Relaxed crystal structures

KMgHF2 (P4/mmm), relaxed in r2SCAN+rVV10:
{"group": "P4/mmm", "cell": {"a": 3.996, "c": 3.903}, "sites": [["K", "1d", 0.5, 0.5, 0.5], ["Mg", "1a", 0, 0, 0], ["H", "1b", 0, 0, 0.5], ["F", "2f", 0, 0.5, 0]]}

KAlHF3 (Pmmm), relaxed in r2SCAN+rVV10:
{"group": "Pmmm", "cell": {"a": 3.368, "b": 3.63, "c": 6.166}, "sites": [["K", "1h", 0.5, 0.5, 0.5], ["Al", "1a", 0, 0, 0], ["H", "1b", 0.5, 0, 0], ["F", "1e", 0, 0.5, 0], ["F", "2q", 0, 0, 0.2879]]}

KAlH2F2 (P4/mmm), relaxed in r2SCAN+rVV10:
{"group": "P4/mmm", "cell": {"a": 3.699, "c": 5.621}, "sites": [["K", "1d", 0.5, 0.5, 0.5], ["Al", "1a", 0, 0, 0], ["F", "2f", 0, 0.5, 0], ["H", "2g", 0, 0, 0.2949]]}

KMgHF2 (P-3m1), relaxed in r2SCAN+rVV10:
{"group": "P-3m1", "cell": {"a": 5.606, "c": 6.876}, "sites": [["K", "1a", 0, 0, 0], ["K", "2d", "1/3", "2/3", 0.6614], ["Mg", "1b", 0, 0, 0.5], ["Mg", "2d", "1/3", "2/3", 0.1638], ["H", "3e", 0.5, 0, 0], ["F", "6i", 0.1668, 0.8332, 0.3332]]}

KMgHF2 (P4mm), relaxed in r2SCAN+rVV10:
{"group": "P4mm", "cell": {"a": 3.968, "c": 11.893}, "sites": [["Mg", "1a", 0, 0, 0], ["H", "2c", 0.5, 0, 0.0008], ["H", "1a", 0, 0, 0.1655], ["K", "1b", 0.5, 0.5, 0.1677], ["Mg", "1a", 0, 0, 0.3312], ["F", "2c", 0.5, 0, 0.3324], ["F", "1a", 0, 0, 0.4982], ["K", "1b", 0.5, 0.5, 0.4982], ["Mg", "1a", 0, 0, 0.6646], ["F", "2c", 0.5, 0, 0.6646], ["F", "1a", 0, 0, 0.8318], ["K", "1b", 0.5, 0.5, 0.8294]]}
